Relaxed crystal structures

InMo3Te3 (P63/m), relaxed in r2SCAN+rVV10:
{"group": "P6_3/m", "cell": {"a": 9.456, "c": 4.581}, "sites": [["In", "2c", "1/3", "2/3", 0.25], ["Mo", "6h", 0.03, 0.1737, 0.25], ["Te", "6h", 0.373, 0.3073, 0.25]]}

TlMo3Te3 (P63/m), relaxed in r2SCAN+rVV10:
{"group": "P6_3/m", "cell": {"a": 9.542, "c": 4.582}, "sites": [["Tl", "2c", "1/3", "2/3", 0.25], ["Mo", "6h", 0.029, 0.1719, 0.25], ["Te", "6h", 0.3686, 0.3062, 0.25]]}

TlFe3Te3 (P21/m), relaxed in r2SCAN+rVV10:
{"group": "P2_1/m", "cell": {"a": 9.333, "b": 4.234, "c": 9.494, "beta": 118.61}, "sites": [["Tl", "2e", 0.1647, 0.25, 0.3228], ["Fe", "2e", 0.3867, 0.25, 0.0185], ["Fe", "2e", 0.4655, 0.25, 0.8092], ["Fe", "2e", 0.6823, 0.25, 0.1661], ["Te", "2e", 0.1344, 0.25, 0.6836], ["Te", "2e", 0.5524, 0.25, 0.3687], ["Te", "2e", 0.794, 0.25, 0.9533]]}

TlFe3Te3 (P63/m), relaxed in r2SCAN+rVV10:
{"group": "P6_3/m", "cell": {"a": 9.369, "c": 4.153}, "sites": [["Tl", "2c", "1/3", "2/3", 0.25], ["Fe", "6h", 0.0195, 0.1596, 0.25], ["Te", "6h", 0.3523, 0.3062, 0.25]]}

TlCu3Te3 (P63/m), relaxed in r2SCAN+rVV10:
{"group": "P6_3/m", "cell": {"a": 9.419, "c": 4.09}, "sites": [["Tl", "2c", "1/3", "2/3", 0.25], ["Cu", "6h", 0.0216, 0.174, 0.25], ["Te", "6h", 0.3614, 0.3176, 0.25]]}

YCu3Te3 (R-3), relaxed in r2SCAN+rVV10:
{"group": "R-3", "cell": {"a": 7.358, "c": 20.964}, "sites": [["Y", "6c", 0, 0, 0.1636], ["Cu", "18f", 0.7036, 0.6856, 0.0399], ["Te", "18f", 0.3398, 0.3554, 0.0843]]}

TlCu3Te3 (Immm), relaxed in r2SCAN+rVV10:
{"group": "Immm", "cell": {"a": 11.605, "b": 3.903, "c": 15.6}, "sites": [["Tl", "4e", 0.3196, 0, 0], ["Cu", "4j", 0.5, 0, 0.2459], ["Cu", "8m", 0.1699, 0, 0.2508], ["Te", "4i", 0, 0, 0.3621], ["Te", "8m", 0.3388, 0, 0.3595]]}

GaMo3Te3 (P63/m), relaxed in r2SCAN+rVV10:
{"group": "P6_3/m", "cell": {"a": 9.212, "c": 4.584}, "sites": [["Ga", "2c", "1/3", "2/3", 0.25], ["Mo", "6h", 0.0387, 0.181, 0.25], ["Te", "6h", 0.3874, 0.3048, 0.25]]}

TlNb3Te3 (P63/m), relaxed in r2SCAN+rVV10:
{"group": "P6_3/m", "cell": {"a": 9.559, "c": 4.824}, "sites": [["Tl", "2c", "1/3", "2/3", 0.25], ["Nb", "6h", 0.0409, 0.1912, 0.25], ["Te", "6h", 0.381, 0.3018, 0.25]]}

Tl3BiTe3 (R3c), relaxed in r2SCAN+rVV10:
{"group": "R3c", "cell": {"a": 14.295, "c": 8.039}, "sites": [["Bi", "6a", 0, 0, 0.14], ["Tl", "18b", 0.8911, 0.2578, 0.6012], ["Te", "18b", 0.8416, 0.0246, 0.4101]]}
